Relaxed surfaces of TiLi2As2 (P-3m1)

Miller indices refer to the conventional cell with roughly a = 4.0 Å, c = 6.5 Å. A slab's termination, or an adsorbate's site, needn't be the most stable one. Unless it was free, the lattice is the bulk crystal's, which may come from another functional.

A (0001) slab (4 As, 4 Li and 2 Ti atoms), relaxed in RPBE:
10
Lattice="3.8968 0 0 -1.9484 3.3747 0 0 0 26.5129" pbc="T T F"
Li 0 2.25 7.393
As 1.948 1.125 8.415
Ti 0 0 9.874
As 0 2.25 11.318
Li 1.948 1.125 12.406
Li 0 2.25 14.107
As 1.948 1.125 15.195
Ti 0 0 16.639
As 0 2.25 18.098
Li 1.948 1.125 19.12

A (0001) slab with H added as an adsorbate (12 As, 1 H, 12 Li and 6 Ti atoms), relaxed in RPBE with the first 15 atoms held:
31
Lattice="0 6.7494 0 -5.8451 3.3747 0 0 0 26.5129" pbc="T T F"
Li -3.897 2.25 6.143
Li 0 2.25 6.143
Li -1.948 5.624 6.143
As -1.948 1.125 7.165
As -3.897 4.5 7.165
As 0 4.5 7.165
Ti 0 0 8.624
Ti -1.948 3.375 8.624
Ti -3.897 6.749 8.624
As -3.897 2.25 10.068
As 0 2.25 10.068
As -1.948 5.624 10.068
Li -1.948 1.125 11.156
Li -3.897 4.5 11.156
Li 0 4.5 11.156
Li -3.897 2.25 12.801
Li 0 2.25 12.879
Li -1.948 5.624 12.879
As -2.004 1.157 13.953
As -3.897 4.435 13.953
As -5.789 7.907 13.953
Ti -0.17 0.098 15.373
Ti -1.778 3.473 15.373
Ti -3.897 6.553 15.373
As -3.897 2.25 16.602
As 0 2.25 16.918
As -1.948 5.624 16.918
Li -2.003 1.156 17.822
Li -3.897 4.437 17.822
Li -5.791 7.906 17.822
H -3.897 2.25 18.255

A (0001) slab with H added as an adsorbate (12 As, 1 H, 12 Li and 6 Ti atoms), relaxed in RPBE with the first 15 atoms held:
31
Lattice="0 6.7494 0 -5.8451 3.3747 0 0 0 26.5129" pbc="T T F"
Li -3.897 2.25 6.143
Li 0 2.25 6.143
Li -1.948 5.624 6.143
As -1.948 1.125 7.165
As -3.897 4.5 7.165
As 0 4.5 7.165
Ti 0 0 8.624
Ti -1.948 3.375 8.624
Ti -3.897 6.749 8.624
As -3.897 2.25 10.068
As 0 2.25 10.068
As -1.948 5.624 10.068
Li -1.948 1.125 11.156
Li -3.897 4.5 11.156
Li 0 4.5 11.156
Li -3.889 2.245 12.876
Li 0 2.259 12.876
Li -1.957 5.619 12.876
As -3.909 4.492 13.925
As -0.001 4.513 13.925
As -1.937 7.867 13.925
Ti -0.001 0 15.373
Ti -1.948 3.375 15.396
Ti -3.897 6.749 15.396
As -3.839 2.217 16.782
As -2.005 5.592 16.781
As -5.845 5.691 16.782
Li -1.406 0.813 18.307
Li -4.435 4.189 18.304
Li -5.844 8.5 18.307
H -5.842 3.377 19.298

A (0001) slab with CO added as an adsorbate (12 As, 1 C, 12 Li, 1 O and 6 Ti atoms), relaxed in RPBE with the first 15 atoms held:
32
Lattice="0 6.7494 0 -5.8451 3.3747 0 0 0 26.5129" pbc="T T F"
Li -3.897 2.25 6.143
Li 0 2.25 6.143
Li -1.948 5.624 6.143
As -1.948 1.125 7.165
As -3.897 4.5 7.165
As 0 4.5 7.165
Ti 0 0 8.624
Ti -1.948 3.375 8.624
Ti -3.897 6.749 8.624
As -3.897 2.25 10.068
As 0 2.25 10.068
As -1.948 5.624 10.068
Li -1.948 1.125 11.156
Li -3.897 4.5 11.156
Li 0 4.5 11.156
Li -3.896 2.25 12.861
Li 0 2.252 12.86
Li -1.948 5.626 12.86
As -1.946 1.126 13.947
As -0.001 4.501 13.947
As -3.897 4.501 13.951
Ti -5.841 3.374 15.399
Ti -1.953 3.376 15.397
Ti -3.895 6.751 15.408
As -3.896 2.26 16.854
As -5.831 5.62 16.853
As -1.961 5.62 16.854
Li -1.944 1.128 17.855
Li -0.002 4.503 17.857
Li -3.895 4.487 18.027
C -4.004 5.129 20.133
O -4.085 5.67 21.14
